Relaxed structures from a DFT study of a Ge vacancy near the interface of pseudomorphic Si0.75Ge0.25 on Si(001)

They can include metastable forms and reference structures, such as a clean host or a free molecule. Learned potentials proposed many of the starting structures, and made any amorphous part.

A periodic cell (Ge29Si210, charge -2), relaxed in HSE06:
239
Lattice="12.174 0 0 0 12.174 0 0 0 32.9198" pbc="T T T"
Si 7.903 0.631 0.712
Si 11.558 1.907 0.741
Si 6.66 4.331 0.722
Si 1.819 6.72 0.74
Si 5.457 7.961 0.735
Ge 9.113 9.163 0.743
Ge 0.621 10.344 0.723
Si 4.26 11.597 0.745
Si 3.025 3.075 0.751
Ge 10.32 5.514 0.757
Ge 0.006 0.068 2.125
Si 3.649 1.252 2.111
Ge 7.298 2.483 2.105
Si 2.397 4.901 2.112
Si 6.082 6.153 2.102
Si 1.223 8.514 2.146
Si 4.84 9.771 2.123
Si 8.458 11.009 2.114
Si 10.972 3.696 2.17
Si 9.72 7.346 2.178
Si 1.859 0.654 3.509
Si 5.461 1.837 3.492
Si 9.145 3.075 3.509
Si 0.606 4.366 3.544
Ge 4.226 5.566 3.51
Si 7.864 6.77 3.508
Si 11.57 7.925 3.513
Si 3.024 9.181 3.515
Si 6.659 10.386 3.493
Ge 10.291 11.602 3.527
Si 6.078 0.037 4.859
Si 9.704 1.284 4.918
Ge 1.206 2.49 4.91
Ge 4.857 3.669 4.912
Ge 8.514 4.921 4.896
Si 3.587 7.394 4.939
Si 7.219 8.573 4.886
Si 10.96 9.735 4.851
Si 2.459 11.023 4.875
Si 0.038 6.188 4.978
Si 7.874 0.672 6.246
Ge 9.121 9.104 6.225
Si 4.276 11.65 6.238
Si 11.519 1.86 6.29
Si 3.019 3.125 6.333
Si 6.68 4.314 6.313
Si 10.379 5.497 6.285
Ge 0.597 10.383 6.253
Si 1.831 6.881 6.422
Ge 5.378 8.04 6.375
Si 0 0.057 7.636
Si 3.63 1.263 7.618
Si 7.28 2.474 7.643
Si 9.704 7.265 7.643
Ge 8.524 10.994 7.635
Si 10.957 3.671 7.661
Si 2.425 4.962 7.676
Si 6.023 6.122 7.675
Si 1.307 8.771 7.88
Ge 4.597 9.916 7.879
Si 1.923 0.339 8.957
Si 5.447 1.893 8.995
Si 9.122 3.028 9.008
Si 0.647 4.183 9.021
Si 7.882 6.673 8.996
Ge 11.559 7.892 9.009
Si 6.665 10.394 8.987
Si 10.393 11.547 9.025
Si 4.199 5.619 9.076
Si 2.575 10.131 9.681
Si 1.318 2.268 10.296
Ge 6.095 0.044 10.399
Si 9.74 1.187 10.36
Si 4.834 3.719 10.374
Si 8.476 4.846 10.355
Si 0.055 6.026 10.391
Ge 3.524 7.615 10.372
Ge 7.267 8.53 10.385
Si 10.947 9.715 10.431
Si 0.793 10.186 11.53
Ge 4.086 11.351 11.504
Ge 11.636 1.724 11.708
Si 3.05 2.974 11.726
Si 6.68 4.239 11.748
Ge 10.332 5.476 11.723
Si 7.959 0.611 11.779
Si 1.851 6.626 11.785
Si 5.449 7.842 11.788
Si 9.116 9.14 11.773
Si 3.613 1.073 12.997
Si 0.116 11.985 13.004
Si 7.328 2.428 13.109
Ge 10.977 3.6 13.139
Si 2.454 4.793 13.116
Si 6.092 6.042 13.141
Si 9.695 7.31 13.128
Si 1.233 8.471 13.089
Ge 4.896 9.71 13.149
Si 8.537 10.949 13.145
Si 1.85 0.5 14.437
Ge 5.451 1.74 14.438
Si 10.431 11.494 14.424
Si 9.108 3.036 14.511
Si 0.658 4.211 14.498
Si 4.263 5.425 14.498
Si 7.905 6.668 14.511
Ge 11.56 7.917 14.492
Si 3.029 9.064 14.506
Si 6.738 10.331 14.539
Ge 9.761 1.161 15.845
Ge 1.245 2.348 15.861
Si 4.871 3.608 15.862
Si 8.524 4.852 15.885
Ge 0.024 6.033 15.902
Si 3.659 7.255 15.871
Si 7.32 8.494 15.885
Si 10.953 9.742 15.9
Si 2.441 10.895 15.863
Si 6.093 12.121 15.901
Si 6.696 4.223 17.233
Si 5.483 7.882 17.237
Si 4.255 11.521 17.244
Si 7.907 0.561 17.26
Si 11.573 1.788 17.279
Si 3.08 3.007 17.26
Si 10.332 5.433 17.277
Si 1.87 6.668 17.282
Si 9.135 9.106 17.259
Si 0.617 10.329 17.251
Si 3.667 1.179 18.62
Si 7.316 2.406 18.611
Si 10.96 3.617 18.634
Si 2.451 4.83 18.629
Si 6.09 6.055 18.605
Si 9.747 7.28 18.624
Si 1.228 8.502 18.621
Si 4.87 9.704 18.615
Si 8.519 10.922 18.632
Si 0.007 12.141 18.635
Si 1.835 0.59 19.99
Si 5.491 1.8 19.983
Si 9.131 3.017 19.992
Si 0.615 4.239 19.989
Si 4.273 5.454 19.989
Si 7.912 6.674 19.98
Si 11.574 7.892 19.986
Si 3.047 9.113 19.99
Si 6.69 10.321 19.99
Si 10.348 11.539 19.993
Si 8.524 4.852 21.35
Si 9.739 1.194 21.358
Si 1.222 2.417 21.355
Si 4.88 3.63 21.352
Si 0.007 6.069 21.353
Si 3.656 7.285 21.351
Si 7.303 8.499 21.353
Si 10.958 9.717 21.356
Si 2.441 10.941 21.357
Si 6.091 12.153 21.355
Si 7.913 0.593 22.723
Si 11.565 1.816 22.719
Si 3.047 3.035 22.717
Si 6.7 4.249 22.72
Si 10.349 5.468 22.715
Si 1.828 6.686 22.719
Si 5.477 7.901 22.72
Si 9.128 9.116 22.719
Si 0.609 10.339 22.719
Si 4.262 11.558 22.722
Si 3.652 1.212 24.086
Si 7.306 2.425 24.086
Si 10.956 3.645 24.083
Si 2.436 4.862 24.083
Si 6.088 6.078 24.085
Si 9.74 7.295 24.084
Si 1.217 8.516 24.084
Si 4.87 9.732 24.084
Si 8.522 10.946 24.088
Si -0.001 12.167 24.086
Si 0.606 4.264 25.448
Si 4.259 5.478 25.449
Si 11.562 7.915 25.45
Si 3.041 9.134 25.448
Si 1.822 0.613 25.45
Si 5.475 1.827 25.45
Si 9.129 3.042 25.45
Si 7.912 6.694 25.451
Si 6.692 10.347 25.452
Si 10.345 11.567 25.453
Si 6.082 0.003 26.816
Si 9.736 1.223 26.821
Si 1.213 2.442 26.817
Si 4.865 3.655 26.815
Si 8.516 4.869 26.816
Si 12.17 6.091 26.816
Si 3.649 7.309 26.81
Si 7.305 8.525 26.816
Si 10.955 9.744 26.817
Si 2.433 10.964 26.814
Si 7.903 0.621 28.183
Si 11.56 1.843 28.186
Si 3.037 3.059 28.181
Si 6.686 4.269 28.182
Si 10.34 5.487 28.18
Si 1.822 6.711 28.177
Si 5.474 7.922 28.173
Si 9.127 9.147 28.183
Si 0.606 10.364 28.18
Si 4.253 11.581 28.184
Si 0.001 0.019 29.547
Si 2.427 4.89 29.545
Si 6.072 6.098 29.542
Si 9.729 7.317 29.541
Si 1.217 8.54 29.543
Si 4.868 9.75 29.537
Si 3.644 1.239 29.551
Si 7.291 2.447 29.552
Si 10.948 3.67 29.557
Si 8.518 10.978 29.552
Si 1.819 0.638 30.92
Si 5.463 1.853 30.925
Si 9.113 3.064 30.917
Si 0.603 4.293 30.917
Si 4.245 5.504 30.916
Si 7.894 6.72 30.901
Si 11.557 7.932 30.897
Si 3.047 9.149 30.907
Si 6.684 10.371 30.907
Si 10.347 11.602 30.913
Si 10.948 9.761 32.245
Si 6.077 0.022 32.281
Si 9.74 1.253 32.294
Si 1.211 2.471 32.287
Si 4.843 3.685 32.291
Si 8.48 4.895 32.266
Si 0.004 6.128 32.279
Si 3.64 7.33 32.29
Si 7.266 8.539 32.267
Si 2.468 10.987 32.264

A periodic cell (Ge29Si210, charge -2), relaxed in HSE06:
239
Lattice="12.174 0 0 0 12.174 0 0 0 32.9198" pbc="T T T"
Si 7.96 0.605 0.733
Si 11.59 1.893 0.737
Si 3.056 3.048 0.728
Si 6.704 4.304 0.706
Si 1.852 6.701 0.736
Si 5.495 7.939 0.731
Ge 0.656 10.318 0.721
Si 4.299 11.573 0.742
Ge 10.375 5.497 0.754
Ge 9.159 9.145 0.756
Ge 0.034 0.045 2.111
Si 3.684 1.234 2.095
Ge 7.34 2.466 2.108
Si 2.429 4.865 2.087
Si 6.138 6.122 2.079
Si 4.886 9.747 2.123
Si 11.024 3.683 2.174
Si 9.809 7.331 2.181
Si 1.269 8.494 2.151
Si 8.538 10.986 2.151
Si 1.885 0.632 3.476
Si 5.495 1.807 3.48
Si 9.196 3.054 3.508
Ge 4.273 5.51 3.457
Si 7.948 6.724 3.464
Si 3.074 9.153 3.515
Si 6.714 10.359 3.49
Si 0.656 4.362 3.556
Si 11.645 7.92 3.561
Ge 10.39 11.548 3.59
Si 7.357 8.529 4.825
Si 2.465 11.01 4.845
Si 6.101 0.008 4.857
Si 9.737 1.257 4.916
Ge 1.228 2.454 4.885
Ge 4.895 3.637 4.897
Ge 8.592 4.91 4.897
Si 3.647 7.316 4.881
Si 0.153 6.195 5.023
Si 11.136 9.716 4.981
Si 7.894 0.639 6.234
Ge 5.519 7.917 6.217
Ge 9.209 9.085 6.236
Si 4.273 11.596 6.202
Si 11.538 1.849 6.284
Si 3.045 3.055 6.302
Si 6.74 4.272 6.282
Si 10.457 5.521 6.297
Si 1.97 6.908 6.482
Ge 0.834 10.279 6.462
Si 12.136 0.028 7.624
Si 3.624 1.2 7.613
Si 7.296 2.437 7.625
Si 2.476 4.901 7.623
Si 6.123 6.077 7.638
Ge 4.521 9.665 7.615
Ge 8.439 10.937 7.625
Si 10.979 3.672 7.655
Si 9.901 7.317 7.69
Si 2.088 8.86 8.279
Si 6.506 10.278 8.931
Si 1.783 0.603 8.987
Si 5.447 1.838 8.966
Si 9.124 3.031 8.992
Si 0.642 4.287 9.005
Si 4.284 5.462 9.013
Si 7.985 6.677 8.963
Ge 11.864 8.029 9.013
Si 10.321 11.544 9.013
Ge 3.437 7.411 10.144
Si 2.218 10.735 10.082
Si 9.691 1.188 10.348
Si 1.235 2.443 10.341
Si 8.467 4.842 10.342
Ge 7.229 8.488 10.343
Ge 6.041 12.144 10.333
Si 4.85 3.631 10.367
Si 0.015 6.09 10.39
Si 10.899 9.732 10.413
Si 5.329 7.846 11.646
Ge 4.062 11.445 11.579
Si 7.889 0.595 11.746
Ge 11.56 1.778 11.72
Si 3.021 3.032 11.74
Si 6.66 4.242 11.731
Ge 10.3 5.499 11.713
Si 9.059 9.148 11.744
Si 0.569 10.335 11.72
Si 1.822 6.642 11.757
Si 3.546 1.144 13.039
Si 7.283 2.426 13.092
Si 2.425 4.842 13.131
Si 6.008 6.073 13.071
Si 9.643 7.329 13.106
Si 1.205 8.501 13.068
Ge 4.816 9.677 13.095
Si 8.48 10.955 13.127
Si 12.158 12.111 13.133
Ge 10.921 3.642 13.153
Ge 5.412 1.773 14.448
Si 1.795 0.55 14.486
Si 9.053 3.05 14.509
Si 0.619 4.239 14.496
Si 4.233 5.455 14.5
Si 7.832 6.694 14.464
Ge 11.518 7.937 14.465
Si 2.977 9.084 14.507
Si 6.665 10.335 14.494
Si 10.318 11.537 14.481
Ge 9.686 1.201 15.883
Ge 1.204 2.398 15.891
Si 4.836 3.639 15.869
Si 8.459 4.881 15.857
Ge 12.156 6.062 15.893
Si 3.623 7.279 15.872
Si 7.266 8.51 15.858
Si 10.911 9.756 15.892
Si 2.4 10.918 15.869
Si 6.04 12.127 15.882
Si 6.659 4.245 17.237
Si 5.447 7.903 17.235
Si 9.089 9.115 17.24
Si 0.574 10.344 17.248
Si 4.217 11.538 17.245
Si 7.84 0.573 17.269
Si 11.528 1.811 17.289
Si 3.05 3.038 17.273
Si 10.281 5.454 17.252
Si 1.831 6.688 17.278
Si 3.637 1.199 18.621
Si 7.271 2.424 18.616
Si 10.917 3.645 18.629
Si 2.42 4.858 18.635
Si 6.057 6.076 18.606
Si 9.707 7.294 18.611
Si 1.196 8.52 18.619
Si 4.841 9.722 18.616
Si 8.484 10.932 18.624
Si 12.148 12.158 18.634
Si 1.807 0.602 19.988
Si 5.457 1.815 19.991
Si 9.098 3.027 19.989
Si 0.582 4.256 19.985
Si 4.245 5.473 19.993
Si 7.884 6.685 19.978
Si 11.541 7.902 19.976
Si 3.02 9.126 19.989
Si 6.664 10.33 19.99
Si 10.317 11.547 19.986
Si 1.199 2.431 21.35
Si 8.501 4.862 21.348
Si 12.157 6.084 21.35
Si 10.937 9.726 21.35
Si 9.719 1.204 21.352
Si 4.855 3.646 21.355
Si 3.636 7.301 21.354
Si 7.283 8.509 21.353
Si 2.422 10.954 21.355
Si 6.073 12.165 21.354
Si 7.899 0.599 22.72
Si 11.55 1.819 22.714
Si 3.027 3.042 22.716
Si 6.683 4.255 22.72
Si 10.332 5.472 22.712
Si 1.811 6.693 22.717
Si 5.462 7.908 22.722
Si 9.114 9.121 22.716
Si 0.593 10.343 22.714
Si 4.248 11.563 22.72
Si 3.645 1.219 24.082
Si 7.299 2.43 24.083
Si 10.949 3.649 24.08
Si 2.426 4.87 24.082
Si 6.08 6.084 24.085
Si 9.732 7.299 24.081
Si 1.21 8.522 24.082
Si 4.864 9.739 24.084
Si 8.516 10.951 24.085
Si 12.166 12.172 24.082
Si 1.821 0.61 25.447
Si 5.474 1.826 25.448
Si 9.126 3.041 25.448
Si 0.603 4.261 25.447
Si 4.255 5.478 25.448
Si 7.91 6.694 25.45
Si 11.559 7.913 25.447
Si 3.039 9.133 25.447
Si 10.344 11.565 25.449
Si 6.691 10.348 25.45
Si 6.089 0.003 26.815
Si 9.743 1.22 26.817
Si 1.222 2.439 26.815
Si 4.872 3.654 26.812
Si 8.522 4.868 26.814
Si 0.001 6.09 26.813
Si 3.656 7.309 26.81
Si 7.311 8.525 26.814
Si 10.961 9.742 26.814
Si 2.439 10.963 26.813
Si 7.916 0.615 28.181
Si 11.573 1.834 28.182
Si 3.053 3.047 28.18
Si 6.698 4.263 28.181
Si 10.35 5.479 28.177
Si 1.832 6.703 28.174
Si 5.486 7.916 28.173
Si 9.137 9.141 28.182
Si 0.616 10.353 28.176
Si 4.266 11.571 28.183
Si 0.019 0.008 29.542
Si 7.312 2.441 29.55
Si 2.449 4.881 29.539
Si 6.094 6.094 29.542
Si 9.747 7.309 29.537
Si 1.235 8.532 29.541
Si 4.89 9.743 29.54
Si 3.668 1.227 29.553
Si 10.969 3.661 29.55
Si 8.539 10.972 29.551
Si 1.843 0.617 30.913
Si 5.495 1.833 30.928
Si 9.14 3.053 30.912
Si 0.63 4.275 30.907
Si 4.27 5.491 30.911
Si 7.921 6.708 30.903
Si 11.579 7.918 30.892
Si 3.071 9.133 30.905
Si 6.713 10.358 30.912
Si 10.371 11.59 30.913
Si 10.98 9.746 32.243
Si 6.123 0.005 32.294
Si 9.771 1.244 32.292
Si 1.238 2.45 32.275
Si 4.876 3.669 32.281
Si 8.524 4.884 32.264
Si 0.043 6.112 32.267
Si 3.672 7.315 32.288
Si 7.306 8.527 32.273
Si 2.499 10.969 32.263

A periodic cell (Ge29Si210, charge -1, net moment 1 μB), relaxed in HSE06:
239
Lattice="12.174 0 0 0 12.174 0 0 0 32.9198" pbc="T T T"
Si 7.952 0.606 0.725
Si 11.586 1.891 0.73
Si 3.052 3.046 0.723
Si 6.697 4.299 0.706
Ge 10.371 5.491 0.743
Si 1.848 6.7 0.728
Si 5.49 7.937 0.724
Ge 9.152 9.145 0.745
Ge 0.652 10.32 0.712
Si 4.294 11.574 0.735
Ge 0.031 0.045 2.104
Si 3.681 1.233 2.091
Ge 7.331 2.459 2.108
Si 2.423 4.862 2.078
Si 6.13 6.12 2.074
Si 1.262 8.495 2.138
Si 4.883 9.749 2.11
Si 8.525 10.987 2.137
Si 11.013 3.677 2.165
Si 9.795 7.324 2.161
Ge 4.265 5.502 3.45
Si 1.879 0.643 3.47
Si 5.486 1.8 3.484
Si 9.189 3.049 3.503
Si 0.648 4.353 3.539
Si 7.942 6.719 3.454
Si 11.629 7.913 3.534
Si 3.071 9.151 3.498
Si 6.705 10.361 3.482
Ge 10.372 11.562 3.569
Si 7.348 8.527 4.805
Si 2.484 11.018 4.824
Si 9.726 1.255 4.918
Ge 1.224 2.46 4.887
Ge 4.889 3.635 4.896
Ge 8.581 4.904 4.887
Si 3.652 7.32 4.863
Si 11.078 9.707 4.936
Si 6.091 12.171 4.862
Si 0.12 6.183 4.99
Si 7.883 0.636 6.237
Ge 5.521 7.918 6.204
Ge 9.181 9.086 6.232
Si 4.265 11.584 6.223
Si 11.533 1.854 6.28
Si 3.041 3.065 6.306
Si 6.737 4.266 6.277
Si 10.443 5.512 6.287
Si 1.943 6.894 6.423
Ge 0.758 10.369 6.356
Si 12.123 0.047 7.645
Si 3.618 1.202 7.622
Si 7.293 2.437 7.627
Si 2.461 4.921 7.627
Si 6.137 6.084 7.621
Ge 4.48 9.617 7.625
Ge 8.417 10.932 7.63
Si 10.974 3.673 7.656
Si 9.872 7.308 7.669
Si 1.843 8.881 8.009
Si 6.478 10.27 8.94
Si 1.794 0.569 9
Si 5.445 1.845 8.97
Si 9.122 3.032 8.994
Si 0.642 4.276 9.006
Si 4.297 5.472 8.982
Si 7.981 6.678 8.972
Ge 11.812 8.026 9
Si 10.304 11.544 9.018
Si 2.227 10.681 10.101
Si 1.24 2.427 10.345
Si 8.48 4.846 10.346
Ge 3.596 7.313 10.347
Ge 6.036 12.148 10.34
Si 9.691 1.193 10.354
Si 4.853 3.646 10.375
Si 0.031 6.096 10.374
Ge 7.259 8.501 10.352
Si 10.915 9.747 10.421
Ge 4.066 11.44 11.589
Ge 11.562 1.782 11.726
Si 3.024 3.034 11.741
Si 6.674 4.247 11.738
Ge 10.315 5.513 11.716
Si 0.578 10.346 11.74
Si 7.892 0.595 11.751
Si 1.799 6.666 11.787
Si 5.447 7.853 11.761
Si 9.083 9.154 11.755
Si 3.555 1.147 13.049
Si 7.29 2.427 13.097
Si 2.437 4.846 13.137
Si 6.06 6.045 13.136
Si 9.66 7.335 13.119
Si 1.206 8.524 13.101
Ge 4.835 9.701 13.136
Si 8.495 10.961 13.136
Si 12.163 12.123 13.147
Ge 10.934 3.651 13.155
Si 1.804 0.557 14.495
Ge 5.421 1.776 14.458
Si 9.064 3.056 14.512
Si 0.627 4.246 14.505
Si 4.242 5.458 14.517
Si 7.873 6.691 14.506
Ge 11.524 7.94 14.489
Si 2.991 9.089 14.53
Si 6.689 10.347 14.519
Si 10.327 11.544 14.495
Ge 9.696 1.209 15.892
Ge 1.216 2.404 15.9
Si 4.844 3.639 15.882
Si 8.484 4.873 15.884
Ge 12.167 6.064 15.909
Si 3.634 7.282 15.89
Si 7.282 8.515 15.878
Si 10.92 9.764 15.908
Si 2.41 10.927 15.883
Si 6.056 12.137 15.899
Si 6.669 4.248 17.248
Si 5.46 7.907 17.249
Si 7.854 0.584 17.284
Si 11.539 1.817 17.298
Si 3.059 3.04 17.286
Si 10.3 5.452 17.275
Si 1.841 6.691 17.292
Si 9.101 9.122 17.258
Si 0.585 10.349 17.261
Si 4.229 11.543 17.256
Si 3.646 1.201 18.632
Si 7.28 2.43 18.629
Si 10.932 3.644 18.646
Si 2.43 4.86 18.647
Si 6.068 6.078 18.617
Si 9.719 7.297 18.625
Si 1.205 8.524 18.63
Si 4.851 9.726 18.626
Si 8.494 10.939 18.636
Si 12.158 12.164 18.642
Si 1.815 0.605 19.997
Si 5.465 1.818 20.001
Si 9.107 3.031 20.001
Si 0.594 4.257 19.998
Si 4.255 5.475 20.002
Si 7.894 6.688 19.988
Si 11.551 7.905 19.987
Si 3.029 9.129 19.997
Si 6.673 10.335 19.999
Si 10.327 11.553 19.996
Si 9.726 1.207 21.361
Si 1.208 2.432 21.36
Si 4.862 3.648 21.364
Si 8.509 4.866 21.358
Si 12.165 6.086 21.359
Si 3.643 7.303 21.361
Si 7.29 8.512 21.36
Si 10.945 9.73 21.358
Si 2.428 10.956 21.362
Si 6.08 12.167 21.362
Si 7.905 0.601 22.727
Si 11.556 1.822 22.722
Si 3.035 3.044 22.724
Si 6.689 4.257 22.727
Si 10.339 5.475 22.72
Si 1.818 6.696 22.724
Si 5.469 7.91 22.727
Si 9.12 9.124 22.722
Si 0.6 10.345 22.721
Si 4.254 11.565 22.726
Si 12.171 -0.001 24.087
Si 3.65 1.22 24.088
Si 7.304 2.432 24.088
Si 10.954 3.651 24.086
Si 2.431 4.872 24.088
Si 6.084 6.086 24.09
Si 9.736 7.301 24.087
Si 1.214 8.524 24.087
Si 4.868 9.741 24.089
Si 8.52 10.952 24.09
Si 1.825 0.612 25.451
Si 5.478 1.827 25.451
Si 9.13 3.042 25.451
Si 0.607 4.263 25.451
Si 4.26 5.479 25.451
Si 7.914 6.696 25.453
Si 11.563 7.914 25.45
Si 3.043 9.135 25.45
Si 6.695 10.348 25.453
Si 10.347 11.566 25.453
Si 6.091 0.003 26.816
Si 9.745 1.221 26.819
Si 1.223 2.44 26.816
Si 4.875 3.655 26.814
Si 8.524 4.869 26.815
Si 0.003 6.091 26.815
Si 3.658 7.31 26.811
Si 7.313 8.525 26.816
Si 10.962 9.742 26.816
Si 2.441 10.963 26.814
Si 7.917 0.615 28.18
Si 11.574 1.835 28.182
Si 3.054 3.048 28.179
Si 6.699 4.263 28.18
Si 10.351 5.48 28.177
Si 1.834 6.703 28.174
Si 5.487 7.916 28.173
Si 9.138 9.14 28.182
Si 0.617 10.354 28.176
Si 4.267 11.572 28.182
Si 0.017 0.009 29.54
Si 3.667 1.227 29.55
Si 7.311 2.44 29.547
Si 10.968 3.661 29.549
Si 2.449 4.88 29.537
Si 6.093 6.093 29.541
Si 9.746 7.308 29.537
Si 1.234 8.532 29.539
Si 4.888 9.743 29.537
Si 8.537 10.971 29.549
Si 1.841 0.617 30.909
Si 5.493 1.833 30.923
Si 9.138 3.052 30.909
Si 0.63 4.274 30.904
Si 4.269 5.49 30.909
Si 7.919 6.706 30.901
Si 11.578 7.917 30.89
Si 3.069 9.133 30.902
Si 6.71 10.358 30.908
Si 10.369 11.59 30.909
Si 10.975 9.746 32.237
Si 6.118 0.005 32.287
Si 9.767 1.243 32.288
Si 1.235 2.448 32.27
Si 4.873 3.667 32.278
Si 8.517 4.88 32.261
Si 0.04 6.11 32.261
Si 3.669 7.315 32.283
Si 7.3 8.526 32.266
Si 2.496 10.97 32.257

A periodic cell (Ge29Si210, charge -3, net moment 1 μB), relaxed in HSE06:
239
Lattice="12.174 0 0 0 12.174 0 0 0 32.9198" pbc="T T T"
Si 7.962 0.606 0.737
Si 11.592 1.893 0.74
Si 3.058 3.049 0.731
Si 6.706 4.305 0.709
Si 1.854 6.702 0.738
Si 5.497 7.94 0.734
Ge 0.658 10.319 0.724
Si 4.301 11.574 0.745
Ge 10.378 5.498 0.757
Ge 9.162 9.146 0.759
Ge 0.035 0.046 2.114
Si 3.686 1.234 2.098
Ge 7.342 2.467 2.111
Si 2.431 4.866 2.089
Si 6.14 6.123 2.082
Si 4.888 9.748 2.126
Si 11.025 3.683 2.176
Si 9.81 7.331 2.184
Si 1.271 8.495 2.154
Si 8.54 10.987 2.154
Si 1.886 0.633 3.479
Si 5.496 1.808 3.483
Si 9.198 3.056 3.51
Ge 4.274 5.512 3.459
Si 7.949 6.726 3.467
Si 3.075 9.154 3.518
Si 6.715 10.361 3.494
Si 0.657 4.363 3.558
Si 11.646 7.92 3.563
Ge 10.391 11.549 3.593
Si 7.358 8.53 4.828
Si 2.464 11.011 4.848
Si 6.102 0.009 4.86
Si 9.737 1.258 4.918
Ge 1.228 2.455 4.887
Ge 4.895 3.639 4.9
Ge 8.592 4.911 4.9
Si 3.648 7.318 4.884
Si 0.154 6.195 5.025
Si 11.136 9.717 4.984
Si 7.894 0.642 6.236
Ge 5.519 7.92 6.22
Ge 9.209 9.087 6.24
Si 4.273 11.598 6.204
Si 11.538 1.851 6.285
Si 3.045 3.057 6.304
Si 6.74 4.275 6.285
Si 10.457 5.522 6.298
Si 1.97 6.91 6.484
Ge 0.833 10.28 6.466
Si 12.136 0.031 7.627
Si 3.624 1.202 7.615
Si 7.296 2.439 7.627
Si 2.476 4.903 7.626
Si 6.123 6.079 7.64
Ge 4.52 9.668 7.618
Ge 8.439 10.939 7.628
Si 10.979 3.674 7.657
Si 9.901 7.317 7.692
Si 2.087 8.86 8.28
Si 6.506 10.28 8.933
Si 1.783 0.605 8.99
Si 5.447 1.84 8.969
Si 9.124 3.033 8.994
Si 0.641 4.29 9.007
Si 4.283 5.464 9.016
Si 7.984 6.68 8.966
Ge 11.863 8.031 9.015
Si 10.322 11.546 9.015
Ge 3.435 7.411 10.149
Si 2.22 10.737 10.084
Si 1.235 2.446 10.344
Si 8.466 4.844 10.344
Ge 7.229 8.491 10.346
Ge 6.042 12.146 10.335
Si 9.691 1.19 10.35
Si 4.849 3.633 10.369
Si 0.014 6.092 10.392
Si 10.9 9.735 10.416
Si 5.328 7.848 11.649
Ge 4.063 11.446 11.581
Si 7.89 0.597 11.748
Ge 11.56 1.78 11.722
Si 3.021 3.033 11.743
Si 6.66 4.243 11.734
Ge 10.298 5.501 11.716
Si 9.06 9.15 11.747
Si 0.571 10.338 11.723
Si 1.82 6.643 11.762
Si 3.547 1.145 13.041
Si 7.283 2.428 13.094
Si 2.425 4.843 13.134
Si 6.008 6.074 13.074
Si 9.643 7.331 13.109
Si 1.205 8.503 13.072
Ge 4.816 9.679 13.099
Si 8.481 10.957 13.13
Si 12.159 12.113 13.136
Ge 10.922 3.643 13.155
Si 1.796 0.552 14.488
Ge 5.412 1.773 14.45
Si 9.053 3.051 14.511
Si 0.619 4.24 14.499
Si 4.234 5.456 14.503
Si 7.832 6.695 14.466
Ge 11.518 7.938 14.468
Si 2.977 9.085 14.511
Si 6.666 10.336 14.496
Si 10.319 11.539 14.484
Ge 9.688 1.202 15.886
Ge 1.206 2.399 15.894
Si 4.837 3.64 15.872
Si 8.46 4.881 15.86
Ge 12.157 6.064 15.896
Si 3.624 7.28 15.875
Si 7.267 8.511 15.861
Si 10.913 9.758 15.895
Si 2.401 10.92 15.872
Si 6.043 12.128 15.884
Si 6.66 4.246 17.24
Si 5.449 7.904 17.238
Si 9.091 9.116 17.242
Si 4.219 11.538 17.248
Si 7.842 0.574 17.273
Si 11.53 1.812 17.292
Si 3.052 3.038 17.276
Si 10.283 5.454 17.255
Si 1.832 6.689 17.281
Si 0.576 10.345 17.252
Si 3.639 1.199 18.624
Si 7.273 2.425 18.618
Si 10.919 3.646 18.631
Si 2.423 4.859 18.638
Si 6.059 6.077 18.608
Si 9.709 7.295 18.614
Si 1.198 8.521 18.622
Si 4.843 9.723 18.618
Si 8.487 10.933 18.627
Si 12.151 12.159 18.636
Si 1.809 0.603 19.99
Si 5.459 1.815 19.994
Si 9.101 3.028 19.992
Si 0.584 4.256 19.987
Si 4.248 5.473 19.996
Si 7.886 6.686 19.981
Si 11.543 7.903 19.979
Si 3.022 9.126 19.991
Si 6.667 10.331 19.993
Si 10.32 11.548 19.989
Si 9.722 1.205 21.355
Si 1.202 2.432 21.353
Si 4.858 3.646 21.358
Si 8.503 4.863 21.351
Si 12.16 6.084 21.352
Si 3.639 7.302 21.357
Si 7.286 8.509 21.356
Si 10.94 9.727 21.353
Si 2.424 10.955 21.358
Si 6.076 12.165 21.357
Si 7.902 0.599 22.723
Si 11.552 1.82 22.717
Si 3.03 3.043 22.719
Si 6.685 4.256 22.723
Si 10.335 5.473 22.715
Si 1.813 6.694 22.72
Si 5.465 7.908 22.724
Si 9.116 9.121 22.719
Si 0.596 10.344 22.717
Si 4.251 11.564 22.723
Si 3.648 1.22 24.085
Si 7.302 2.431 24.086
Si 10.952 3.65 24.083
Si 2.429 4.87 24.085
Si 6.082 6.085 24.088
Si 9.734 7.299 24.084
Si 1.213 8.523 24.085
Si 4.867 9.74 24.087
Si 8.519 10.951 24.088
Si 12.169 12.172 24.084
Si 1.824 0.611 25.45
Si 0.606 4.262 25.45
Si 11.562 7.913 25.449
Si 3.042 9.134 25.45
Si 5.477 1.827 25.45
Si 9.129 3.042 25.45
Si 4.258 5.479 25.451
Si 7.912 6.695 25.452
Si 6.694 10.348 25.453
Si 10.347 11.566 25.452
Si 6.092 0.004 26.818
Si 9.746 1.221 26.82
Si 1.225 2.44 26.817
Si 4.875 3.655 26.815
Si 8.525 4.869 26.816
Si 0.004 6.09 26.816
Si 3.659 7.31 26.812
Si 7.314 8.526 26.817
Si 10.964 9.743 26.816
Si 2.442 10.963 26.816
Si 7.919 0.616 28.184
Si 11.576 1.834 28.184
Si 3.056 3.048 28.183
Si 6.701 4.264 28.184
Si 10.353 5.48 28.179
Si 1.835 6.703 28.177
Si 5.489 7.917 28.176
Si 9.14 9.142 28.184
Si 0.619 10.354 28.179
Si 4.269 11.572 28.185
Si 0.022 0.009 29.545
Si 2.452 4.881 29.541
Si 6.097 6.094 29.545
Si 9.75 7.31 29.54
Si 1.238 8.532 29.543
Si 4.893 9.744 29.542
Si 3.671 1.227 29.555
Si 7.315 2.442 29.553
Si 10.972 3.662 29.553
Si 8.541 10.973 29.554
Si 1.846 0.617 30.916
Si 5.497 1.833 30.931
Si 9.143 3.054 30.915
Si 0.633 4.276 30.91
Si 4.273 5.492 30.914
Si 7.924 6.709 30.906
Si 11.582 7.918 30.895
Si 3.074 9.134 30.908
Si 6.716 10.359 30.915
Si 10.374 11.591 30.916
Si 10.982 9.747 32.245
Si 6.125 0.006 32.297
Si 9.774 1.245 32.295
Si 1.24 2.45 32.277
Si 4.878 3.67 32.284
Si 8.526 4.885 32.267
Si 0.045 6.112 32.269
Si 3.675 7.316 32.291
Si 7.308 8.528 32.276
Si 2.501 10.97 32.266
